Relaxed structures from a DFT study of Cl substituting for Si at the Σ5 (210)[001] symmetric tilt grain boundary in fluorite NiSi2

They can include metastable forms and reference structures, such as a clean host or a free molecule. Learned potentials proposed many of the starting structures, and made any amorphous part.

A slab (1 Cl, 84 Ni and 167 Si atoms), relaxed in r2SCAN with the first 42 atoms held:
252
Lattice="10.7722 0 0 5.3861 12.0437 0 0 0 38.74" pbc="T T F"
Si 4.012 5.509 17.195
Si 6.872 5.541 17.186
Si 9.374 5.605 17.165
Si 12.158 5.59 17.237
Si 12.091 11.531 17.195
Si 6.681 11.626 17.165
Si 9.465 11.612 17.237
Si 14.951 11.562 17.186
Ni 5.518 3.776 17.561
Ni 10.69 3.77 17.592
Ni 7.997 9.792 17.592
Ni 13.597 9.798 17.561
Si 9.658 1.778 18.172
Si 6.965 7.8 18.172
Si 6.601 1.78 18.279
Si 3.908 7.803 18.279
Si 2.777 2.06 18.673
Si 10.856 8.082 18.673
Si 12.164 4.05 19.293
Si 4.039 4.059 19.288
Ni 2.717 5.968 19.281
Si 9.471 10.072 19.293
Si 12.118 10.081 19.288
Ni 10.796 11.989 19.281
Si 9.286 4.133 19.361
Si 6.593 10.155 19.361
Si 6.804 3.947 19.474
Si 14.883 9.969 19.474
Ni 10.624 0.05 19.753
Ni 7.931 6.073 19.753
Si 1.223 1.742 20.458
Si 4.324 1.721 20.476
Ni 6.716 1.801 20.549
Si 9.167 1.834 20.487
Si 12.403 7.743 20.476
Ni 4.023 7.823 20.549
Si 9.302 7.764 20.458
Si 6.474 7.856 20.487
Ni 10.736 3.636 21.116
Ni 8.043 9.658 21.116
Ni 5.267 3.76 21.173
Ni 13.346 9.782 21.173
Cl 14.717 11.865 5.325
Si 9.512 1.675 6.487
Si 6.729 7.701 6.489
Si 1.095 2.072 6.707
Si 9.1 8.073 6.803
Ni 8.109 5.956 7.102
Ni 5.55 11.971 7.142
Si 6.581 4.214 7.507
Si 9.732 4.25 7.52
Si 6.997 10.113 7.54
Si 4.057 4.204 7.627
Ni 12.122 4.106 7.707
Ni 9.427 10.136 7.725
Si 11.702 10.382 7.798
Ni 8.084 2.442 8.065
Ni 2.858 2.241 8.19
Ni 5.433 8.334 8.217
Ni 10.87 8.257 8.255
Si 4.165 0.352 8.519
Si 6.742 0.656 8.602
Si 12.194 6.416 8.576
Si 3.993 6.555 8.605
Si 1.444 0.534 8.816
Si 9.439 0.579 8.761
Si 6.737 6.55 8.779
Si 9.467 6.53 8.809
Ni 13.417 10.877 9.349
Ni 5.384 4.836 9.502
Ni 10.769 4.809 9.569
Ni 8.069 10.815 9.561
Si 1.403 3.009 9.848
Si 14.791 9.047 9.847
Si 4.077 3 9.943
Si 6.756 3.027 9.868
Si 9.419 2.992 9.873
Si 6.72 9.02 9.934
Si 9.457 9.029 9.904
Si 12.185 8.996 9.94
Ni 5.435 1.194 10.493
Ni 13.489 7.186 10.541
Ni 10.777 1.22 10.563
Ni 8.083 7.215 10.583
Si 12.128 11.445 11.118
Si 14.813 11.438 11.094
Si 4.038 5.431 11.185
Si 6.746 5.431 11.19
Si 9.425 5.435 11.213
Si 12.162 5.436 11.194
Si 6.718 11.465 11.185
Si 9.493 11.464 11.155
Ni 8.084 3.606 11.734
Ni 2.718 3.616 11.789
Ni 10.819 9.645 11.794
Ni 5.367 9.656 11.751
Si 1.357 1.836 12.32
Si 4.081 1.808 12.287
Si 6.745 1.806 12.292
Si 9.436 1.824 12.32
Si 4.05 7.838 12.286
Si 12.148 7.823 12.314
Si 6.725 7.859 12.327
Si 9.447 7.86 12.331
Ni 8.085 0.015 12.92
Ni 2.729 0.045 12.955
Ni 5.387 6.062 12.977
Ni 10.794 6.069 12.992
Si 6.734 4.25 13.517
Si 9.45 4.253 13.515
Si 6.752 10.293 13.511
Si 14.808 10.272 13.525
Si 4.052 4.248 13.582
Si 12.135 4.256 13.574
Si 9.451 10.283 13.566
Si 12.138 10.266 13.586
Ni 5.411 2.423 14.078
Ni 10.777 2.449 14.102
Ni 13.493 8.439 14.085
Ni 8.078 8.483 14.094
Si 6.758 0.64 14.729
Si 1.381 0.692 14.748
Si 9.424 0.658 14.716
Si 6.733 6.691 14.74
Si 4.041 0.675 14.779
Si 4.061 6.667 14.758
Si 9.449 6.721 14.76
Si 12.122 6.695 14.792
Ni 8.094 4.904 15.267
Ni 5.404 10.932 15.271
Ni 2.703 4.892 15.375
Ni 10.783 10.924 15.374
Si 4.082 3.051 15.942
Si 6.771 3.056 15.855
Si 9.421 3.098 15.858
Si 4.084 9.082 15.857
Si 6.725 9.124 15.858
Si 12.157 9.078 15.944
Si 12.103 3.083 15.957
Si 9.41 9.113 15.952
Ni 8.097 1.268 16.547
Ni 2.689 1.304 16.557
Ni 5.404 7.295 16.565
Ni 10.765 7.331 16.56
Si 12.157 5.449 21.507
Si 4.002 5.648 21.487
Si 9.464 11.47 21.506
Si 12.081 11.668 21.487
Si 9.384 5.471 21.585
Si 6.691 11.493 21.585
Si 6.712 5.464 21.666
Si 14.791 11.485 21.666
Ni 2.716 1.214 22.196
Ni 10.795 7.237 22.197
Ni 8.157 1.228 22.424
Ni 5.464 7.25 22.425
Si 1.356 3.01 22.842
Si 6.722 3.005 22.782
Si 9.435 9.032 22.842
Si 14.801 9.027 22.782
Si 4.016 3.031 22.877
Si 9.463 3.026 22.934
Si 6.77 9.048 22.933
Si 12.095 9.054 22.876
Ni 8.105 4.831 23.442
Ni 2.673 4.866 23.363
Ni 5.412 10.853 23.442
Ni 10.751 10.888 23.364
Si 1.39 0.595 24.016
Si 4.038 0.619 24.006
Si 9.468 6.617 24.016
Si 12.117 6.641 24.006
Si 6.737 0.59 24.078
Si 9.473 0.591 24.109
Si 4.043 6.612 24.078
Si 6.78 6.613 24.109
Ni 5.387 2.394 24.643
Ni 13.466 8.415 24.643
Ni 10.851 2.388 24.69
Ni 8.158 8.41 24.69
Si 4.049 4.212 25.195
Si 6.74 4.18 25.232
Si 9.461 4.191 25.241
Si 12.161 4.218 25.221
Si 6.768 10.213 25.241
Si 9.468 10.24 25.221
Si 12.128 10.234 25.195
Si 14.819 10.202 25.232
Ni 10.804 6.003 25.79
Ni 8.111 12.025 25.79
Ni 5.393 5.978 25.869
Ni 13.472 11.999 25.869
Si 4.073 1.768 26.445
Si 12.152 7.79 26.445
Si 1.395 1.756 26.468
Si 6.737 1.775 26.458
Si 9.444 1.755 26.452
Si 4.044 7.797 26.458
Si 6.751 7.777 26.452
Si 9.474 7.778 26.468
Ni 8.097 3.55 27.009
Ni 2.746 3.576 27.004
Ni 5.403 9.572 27.009
Ni 10.826 9.598 27.004
Si 9.424 5.38 27.587
Si 12.163 5.385 27.581
Si 6.731 11.402 27.587
Si 9.47 11.407 27.581
Si 6.749 5.338 27.677
Si 4.069 5.362 27.678
Si 12.148 11.384 27.678
Si 14.828 11.36 27.677
Ni 10.785 1.119 28.191
Ni 5.409 1.158 28.22
Ni 8.092 7.141 28.191
Ni 13.488 7.18 28.22
Si 1.337 2.935 28.802
Si 9.416 8.957 28.802
Si 4.051 2.943 28.889
Si 9.452 2.912 28.853
Si 6.758 8.934 28.853
Si 12.131 8.964 28.889
Si 6.771 2.966 28.96
Si 4.078 8.988 28.96
Ni 10.788 4.75 29.221
Ni 8.095 10.772 29.221
Ni 5.402 4.741 29.411
Ni 13.482 10.763 29.411
Si 3.985 0.489 29.996
Si 6.826 0.528 30.021
Si 12.064 6.511 29.996
Si 4.133 6.55 30.021
Si 9.499 0.49 30.105
Si 6.806 6.511 30.105
Si 1.239 0.381 30.212
Si 9.318 6.403 30.212
Ni 2.582 2.252 30.549
Ni 10.661 8.274 30.549
Ni 8.193 2.322 30.627
Ni 5.5 8.344 30.627
Si 9.597 4.099 31.179
Si 12.043 4.113 31.161
Si 6.904 10.12 31.179
Si 9.35 10.135 31.161
Si 4.048 4.039 31.254
Si 12.127 10.06 31.254
Ni 2.701 5.902 31.626
Ni 10.78 11.924 31.626
Si 6.529 1.87 32.075
Si 3.836 7.891 32.075
Si 4.156 1.773 32.237
Si 12.236 7.795 32.237

A slab (1 Cl, 84 Ni and 167 Si atoms), relaxed in r2SCAN with the first 42 atoms held:
252
Lattice="10.7722 0 0 5.3861 12.0437 0 0 0 38.74" pbc="T T F"
Si 4.012 5.509 17.195
Si 6.872 5.541 17.186
Si 9.374 5.605 17.165
Si 12.158 5.59 17.237
Si 12.091 11.531 17.195
Si 6.681 11.626 17.165
Si 9.465 11.612 17.237
Si 14.951 11.562 17.186
Ni 5.518 3.776 17.561
Ni 10.69 3.77 17.592
Ni 7.997 9.792 17.592
Ni 13.597 9.798 17.561
Si 9.658 1.778 18.172
Si 6.965 7.8 18.172
Si 6.601 1.78 18.279
Si 3.908 7.803 18.279
Si 2.777 2.06 18.673
Si 10.856 8.082 18.673
Si 12.164 4.05 19.293
Si 4.039 4.059 19.288
Ni 2.717 5.968 19.281
Si 9.471 10.072 19.293
Si 12.118 10.081 19.288
Ni 10.796 11.989 19.281
Si 9.286 4.133 19.361
Si 6.593 10.155 19.361
Si 6.804 3.947 19.474
Si 14.883 9.969 19.474
Ni 10.624 0.05 19.753
Ni 7.931 6.073 19.753
Si 1.223 1.742 20.458
Si 4.324 1.721 20.476
Ni 6.716 1.801 20.549
Si 9.167 1.834 20.487
Si 12.403 7.743 20.476
Ni 4.023 7.823 20.549
Si 9.302 7.764 20.458
Si 6.474 7.856 20.487
Ni 10.736 3.636 21.116
Ni 8.043 9.658 21.116
Ni 5.267 3.76 21.173
Ni 13.346 9.782 21.173
Cl 7.811 9.742 5.934
Si 9.315 1.598 6.402
Si 11.68 2.131 6.757
Si 10.676 5.993 6.846
Ni 10.728 0 7.152
Ni 8.382 5.504 7.271
Si 9.803 3.742 7.45
Si 12.376 9.906 7.508
Si 6.521 4.122 7.559
Si 4.035 4.234 7.626
Ni 12.148 4.282 7.578
Si 6.692 10.239 7.63
Si 14.797 10.165 7.561
Ni 10.346 10.73 8.007
Ni 7.895 2.271 8.161
Ni 2.755 2.383 8.203
Ni 11.028 8.157 8.167
Ni 5.372 8.389 8.247
Si 6.569 0.338 8.606
Si 6.782 6.547 8.599
Si 4.055 6.557 8.576
Si 1.443 0.559 8.725
Si 4.045 0.601 8.685
Si 12.353 6.386 8.666
Si 9.313 0.547 8.768
Si 9.385 6.692 8.858
Ni 8.129 10.827 9.404
Ni 5.367 4.83 9.512
Ni 10.696 4.801 9.456
Ni 13.489 10.784 9.476
Si 9.564 9.084 9.696
Si 9.363 2.938 9.884
Si 6.697 3.007 9.921
Si 12.128 3.039 9.881
Si 6.779 9.032 9.896
Si 12.177 8.956 9.941
Si 4.053 3.003 9.954
Si 4.064 8.993 9.961
Ni 10.792 1.181 10.52
Ni 5.392 1.206 10.554
Ni 13.509 7.155 10.568
Ni 8.069 7.285 10.587
Si 6.771 11.431 11.124
Si 12.107 11.452 11.138
Si 4.055 5.412 11.217
Si 12.117 5.402 11.15
Si 6.749 5.464 11.15
Si 9.411 5.466 11.154
Si 14.839 11.438 11.161
Si 9.451 11.454 11.155
Ni 8.095 3.635 11.732
Ni 10.789 9.625 11.746
Ni 2.696 3.612 11.795
Ni 5.411 9.642 11.762
Si 1.347 1.815 12.31
Si 4.053 1.807 12.331
Si 6.744 1.822 12.301
Si 9.44 1.823 12.298
Si 4.073 7.819 12.321
Si 12.143 7.823 12.309
Si 6.75 7.854 12.348
Si 9.437 7.864 12.331
Ni 8.081 0.035 12.939
Ni 2.707 0.031 12.957
Ni 5.416 6.051 12.99
Ni 10.791 6.057 12.952
Si 6.748 4.246 13.52
Si 9.451 4.258 13.514
Si 6.762 10.281 13.525
Si 14.817 10.282 13.524
Si 4.05 4.244 13.58
Si 12.125 4.251 13.579
Si 9.443 10.27 13.554
Si 12.128 10.269 13.555
Ni 5.412 2.43 14.091
Ni 10.765 2.439 14.09
Ni 13.493 8.449 14.078
Ni 8.089 8.472 14.119
Si 6.757 0.646 14.744
Si 1.374 0.684 14.746
Si 9.417 0.654 14.729
Si 9.458 6.71 14.748
Si 4.037 0.675 14.774
Si 4.068 6.668 14.759
Si 6.744 6.682 14.755
Si 12.118 6.694 14.771
Ni 8.104 4.9 15.276
Ni 5.399 10.924 15.279
Ni 2.701 4.9 15.37
Ni 10.784 10.919 15.358
Si 4.079 3.055 15.947
Si 6.775 3.057 15.86
Si 9.422 3.093 15.856
Si 12.101 3.084 15.949
Si 4.079 9.078 15.859
Si 6.727 9.12 15.863
Si 12.16 9.079 15.938
Si 9.417 9.113 15.959
Ni 2.687 1.305 16.553
Ni 8.098 1.269 16.559
Ni 5.403 7.295 16.567
Ni 10.771 7.327 16.553
Si 12.158 5.449 21.506
Si 4.002 5.647 21.487
Si 9.464 11.47 21.507
Si 12.081 11.669 21.487
Si 9.384 5.472 21.585
Si 6.691 11.493 21.585
Si 6.712 5.463 21.666
Si 14.791 11.485 21.666
Ni 2.716 1.215 22.196
Ni 10.796 7.237 22.196
Ni 8.158 1.229 22.424
Ni 5.464 7.25 22.425
Si 1.356 3.01 22.842
Si 6.722 3.005 22.782
Si 9.435 9.033 22.842
Si 14.801 9.026 22.782
Si 4.016 3.032 22.877
Si 9.464 3.026 22.934
Si 6.771 9.048 22.934
Si 12.096 9.054 22.877
Ni 8.105 4.831 23.442
Ni 2.672 4.867 23.364
Ni 5.412 10.853 23.441
Ni 10.752 10.889 23.364
Si 1.389 0.595 24.016
Si 4.038 0.619 24.006
Si 9.468 6.618 24.016
Si 12.118 6.641 24.006
Si 6.737 0.591 24.078
Si 9.473 0.591 24.109
Si 4.044 6.612 24.078
Si 6.78 6.613 24.109
Ni 5.387 2.394 24.643
Ni 13.466 8.416 24.643
Ni 10.851 2.388 24.69
Ni 8.158 8.41 24.691
Si 4.049 4.213 25.195
Si 6.74 4.181 25.232
Si 9.461 4.191 25.241
Si 12.161 4.219 25.221
Si 6.768 10.213 25.241
Si 9.468 10.24 25.221
Si 12.128 10.235 25.195
Si 14.819 10.202 25.232
Ni 10.803 6.004 25.789
Ni 8.11 12.026 25.789
Ni 5.393 5.978 25.869
Ni 13.472 12 25.869
Si 4.073 1.769 26.445
Si 12.152 7.79 26.445
Si 1.395 1.757 26.468
Si 6.737 1.776 26.458
Si 9.444 1.756 26.452
Si 4.044 7.798 26.458
Si 6.751 7.777 26.452
Si 9.474 7.779 26.468
Ni 2.746 3.576 27.003
Ni 8.096 3.55 27.009
Ni 5.403 9.572 27.009
Ni 10.826 9.598 27.003
Si 9.424 5.381 27.587
Si 12.163 5.386 27.581
Si 6.731 11.403 27.587
Si 9.47 11.408 27.581
Si 6.749 5.339 27.677
Si 4.069 5.362 27.678
Si 12.148 11.384 27.678
Si 14.828 11.361 27.677
Ni 10.785 1.12 28.191
Ni 5.409 1.158 28.22
Ni 8.092 7.141 28.191
Ni 13.488 7.18 28.22
Si 1.337 2.936 28.802
Si 9.416 8.957 28.802
Si 4.052 2.943 28.889
Si 9.452 2.912 28.852
Si 6.758 8.934 28.852
Si 12.131 8.965 28.889
Si 6.771 2.966 28.96
Si 4.078 8.988 28.96
Ni 10.788 4.751 29.221
Ni 8.095 10.773 29.221
Ni 5.402 4.742 29.411
Ni 13.482 10.764 29.411
Si 3.985 0.489 29.995
Si 6.826 0.529 30.021
Si 12.064 6.511 29.995
Si 4.133 6.551 30.021
Si 9.499 0.49 30.105
Si 6.806 6.512 30.105
Si 1.239 0.382 30.211
Si 9.318 6.404 30.212
Ni 2.582 2.253 30.549
Ni 10.661 8.274 30.549
Ni 8.193 2.322 30.626
Ni 5.5 8.344 30.626
Si 9.597 4.099 31.179
Si 12.043 4.114 31.161
Si 6.904 10.121 31.179
Si 9.35 10.135 31.161
Si 4.048 4.039 31.253
Si 12.127 10.061 31.253
Ni 2.701 5.902 31.626
Ni 10.78 11.924 31.626
Si 6.529 1.87 32.074
Si 3.836 7.893 32.074
Si 4.157 1.774 32.237
Si 12.235 7.796 32.237

A slab (84 Ni and 168 Si atoms), relaxed in r2SCAN with the first 42 atoms held:
252
Lattice="10.7722 0 0 5.3861 12.0437 0 0 0 38.74" pbc="T T F"
Si 4.012 5.509 17.195
Si 6.872 5.541 17.186
Si 9.374 5.605 17.165
Si 12.158 5.59 17.237
Si 12.091 11.531 17.195
Si 6.681 11.626 17.165
Si 9.465 11.612 17.237
Si 14.951 11.562 17.186
Ni 5.518 3.776 17.561
Ni 10.69 3.77 17.592
Ni 7.997 9.792 17.592
Ni 13.597 9.798 17.561
Si 9.658 1.778 18.172
Si 6.965 7.8 18.172
Si 6.601 1.78 18.279
Si 3.908 7.803 18.279
Si 2.777 2.06 18.673
Si 10.856 8.082 18.673
Si 12.164 4.05 19.293
Si 4.039 4.059 19.288
Ni 2.717 5.968 19.281
Si 9.471 10.072 19.293
Si 12.118 10.081 19.288
Ni 10.796 11.989 19.281
Si 9.286 4.133 19.361
Si 6.593 10.155 19.361
Si 6.804 3.947 19.474
Si 14.883 9.969 19.474
Ni 10.624 0.05 19.753
Ni 7.931 6.073 19.753
Si 1.223 1.742 20.458
Si 4.324 1.721 20.476
Ni 6.716 1.801 20.549
Si 9.167 1.834 20.487
Si 12.403 7.743 20.476
Ni 4.023 7.823 20.549
Si 9.302 7.764 20.458
Si 6.474 7.856 20.487
Ni 10.736 3.636 21.116
Ni 8.043 9.658 21.116
Ni 5.267 3.76 21.173
Ni 13.346 9.782 21.173
Si 9.345 1.624 6.427
Si 7.024 7.804 6.595
Si 11.708 2.126 6.744
Si 10.668 6.054 6.803
Ni 8.273 5.856 7.132
Ni 5.399 12.011 7.104
Si 9.619 3.88 7.461
Si 12.406 9.915 7.508
Si 6.766 10.127 7.465
Si 4.104 4.222 7.596
Si 6.636 4.159 7.555
Ni 12.004 4.274 7.568
Si 14.831 10.161 7.558
Ni 10.375 10.75 8.003
Ni 7.933 2.255 8.179
Ni 2.755 2.424 8.174
Ni 11.034 8.185 8.171
Ni 5.374 8.312 8.203
Si 6.592 0.332 8.616
Si 4.022 6.516 8.582
Si 9.368 0.523 8.747
Si 1.442 0.579 8.722
Si 4.032 0.609 8.664
Si 12.315 6.38 8.675
Si 6.776 6.54 8.739
Si 9.402 6.709 8.876
Ni 8.118 10.81 9.345
Ni 5.405 4.825 9.506
Ni 10.666 4.821 9.487
Ni 13.52 10.775 9.476
Si 9.561 9.091 9.706
Si 9.368 2.948 9.89
Si 4.058 3.008 9.93
Si 6.711 2.99 9.923
Si 12.114 3.052 9.854
Si 12.189 8.963 9.949
Si 6.737 9.053 9.903
Si 4.078 8.964 9.95
Ni 5.383 1.199 10.538
Ni 10.798 1.195 10.518
Ni 13.496 7.148 10.573
Ni 8.053 7.288 10.602
Si 6.773 11.432 11.099
Si 9.444 11.441 11.123
Si 12.117 11.447 11.126
Si 4.061 5.414 11.203
Si 12.11 5.401 11.161
Si 6.752 5.45 11.19
Si 9.392 5.47 11.176
Si 14.841 11.456 11.166
Ni 8.091 3.623 11.746
Ni 10.789 9.629 11.745
Ni 2.703 3.614 11.774
Ni 5.406 9.66 11.765
Si 1.351 1.822 12.304
Si 4.053 1.808 12.319
Si 6.73 1.815 12.3
Si 9.445 1.819 12.301
Si 4.071 7.825 12.316
Si 12.134 7.822 12.314
Si 9.435 7.871 12.336
Si 6.741 7.872 12.358
Ni 2.708 0.027 12.934
Ni 8.073 0.04 12.941
Ni 5.41 6.058 12.992
Ni 10.782 6.058 12.961
Si 6.742 4.246 13.531
Si 9.448 4.253 13.523
Si 6.761 10.286 13.527
Si 14.811 10.287 13.523
Si 4.045 4.247 13.576
Si 12.128 4.251 13.571
Si 9.441 10.273 13.552
Si 12.127 10.27 13.554
Ni 5.402 2.432 14.09
Ni 10.773 2.44 14.091
Ni 13.49 8.45 14.076
Ni 8.088 8.476 14.124
Si 6.752 0.65 14.744
Si 1.377 0.682 14.737
Si 9.417 0.657 14.727
Si 4.033 0.672 14.764
Si 4.063 6.67 14.761
Si 6.743 6.685 14.757
Si 9.453 6.711 14.754
Si 12.116 6.696 14.774
Ni 8.1 4.898 15.282
Ni 5.397 10.928 15.278
Ni 2.697 4.9 15.369
Ni 10.782 10.921 15.356
Si 4.075 3.057 15.947
Si 6.771 3.053 15.861
Si 9.424 3.092 15.856
Si 12.102 3.083 15.949
Si 4.078 9.079 15.858
Si 6.725 9.124 15.866
Si 12.158 9.082 15.938
Si 9.417 9.115 15.961
Ni 2.688 1.303 16.549
Ni 8.097 1.27 16.557
Ni 5.402 7.296 16.568
Ni 10.77 7.328 16.554
Si 12.157 5.449 21.507
Si 4.002 5.647 21.487
Si 9.464 11.47 21.507
Si 12.082 11.669 21.487
Si 9.384 5.472 21.585
Si 6.691 11.493 21.585
Si 6.712 5.463 21.666
Si 14.791 11.485 21.666
Ni 2.716 1.215 22.195
Ni 10.795 7.237 22.196
Ni 8.157 1.229 22.424
Ni 5.464 7.25 22.425
Si 1.356 3.01 22.842
Si 6.722 3.005 22.782
Si 9.435 9.033 22.842
Si 14.801 9.026 22.782
Si 4.016 3.032 22.877
Si 9.463 3.026 22.934
Si 6.771 9.048 22.933
Si 12.095 9.054 22.877
Ni 8.105 4.831 23.442
Ni 2.672 4.866 23.364
Ni 5.412 10.853 23.441
Ni 10.752 10.889 23.363
Si 1.389 0.596 24.016
Si 4.038 0.619 24.006
Si 9.468 6.618 24.016
Si 12.117 6.641 24.006
Si 6.737 0.591 24.078
Si 9.473 0.591 24.109
Si 4.044 6.612 24.079
Si 6.78 6.613 24.109
Ni 5.387 2.394 24.643
Ni 13.466 8.416 24.643
Ni 10.851 2.388 24.69
Ni 8.158 8.41 24.691
Si 4.049 4.213 25.195
Si 6.74 4.181 25.232
Si 9.461 4.191 25.241
Si 12.161 4.218 25.221
Si 6.768 10.213 25.241
Si 9.468 10.24 25.22
Si 12.128 10.234 25.195
Si 14.819 10.202 25.232
Ni 10.803 6.004 25.789
Ni 8.11 12.026 25.789
Ni 5.393 5.978 25.869
Ni 13.472 12 25.868
Si 4.073 1.769 26.445
Si 12.152 7.79 26.445
Si 1.395 1.757 26.468
Si 6.737 1.776 26.458
Si 9.444 1.755 26.451
Si 4.044 7.798 26.458
Si 6.751 7.777 26.452
Si 9.474 7.778 26.468
Ni 8.096 3.55 27.009
Ni 2.746 3.576 27.003
Ni 5.403 9.572 27.009
Ni 10.826 9.598 27.003
Si 9.424 5.38 27.587
Si 12.163 5.385 27.581
Si 6.731 11.402 27.587
Si 9.47 11.407 27.581
Si 6.749 5.338 27.677
Si 4.069 5.362 27.678
Si 12.148 11.384 27.678
Si 14.828 11.361 27.677
Ni 10.785 1.119 28.191
Ni 5.409 1.158 28.22
Ni 8.092 7.141 28.191
Ni 13.488 7.18 28.22
Si 1.337 2.935 28.802
Si 9.416 8.957 28.802
Si 4.052 2.943 28.889
Si 9.452 2.912 28.852
Si 6.758 8.934 28.852
Si 12.13 8.964 28.889
Si 6.771 2.966 28.96
Si 4.078 8.988 28.96
Ni 10.788 4.75 29.221
Ni 8.095 10.772 29.221
Ni 5.402 4.741 29.411
Ni 13.482 10.763 29.41
Si 3.985 0.489 29.995
Si 6.826 0.528 30.021
Si 12.064 6.511 29.995
Si 4.133 6.55 30.021
Si 9.499 0.49 30.105
Si 6.806 6.511 30.105
Si 1.239 0.381 30.211
Si 9.318 6.403 30.212
Ni 2.582 2.252 30.549
Ni 10.661 8.274 30.549
Ni 8.193 2.322 30.626
Ni 5.5 8.344 30.626
Si 9.597 4.099 31.179
Si 12.043 4.113 31.161
Si 6.904 10.121 31.179
Si 9.35 10.135 31.161
Si 4.048 4.039 31.254
Si 12.127 10.06 31.253
Ni 2.701 5.902 31.626
Ni 10.78 11.924 31.626
Si 6.529 1.87 32.074
Si 3.836 7.892 32.075
Si 4.156 1.773 32.237
Si 12.235 7.795 32.237
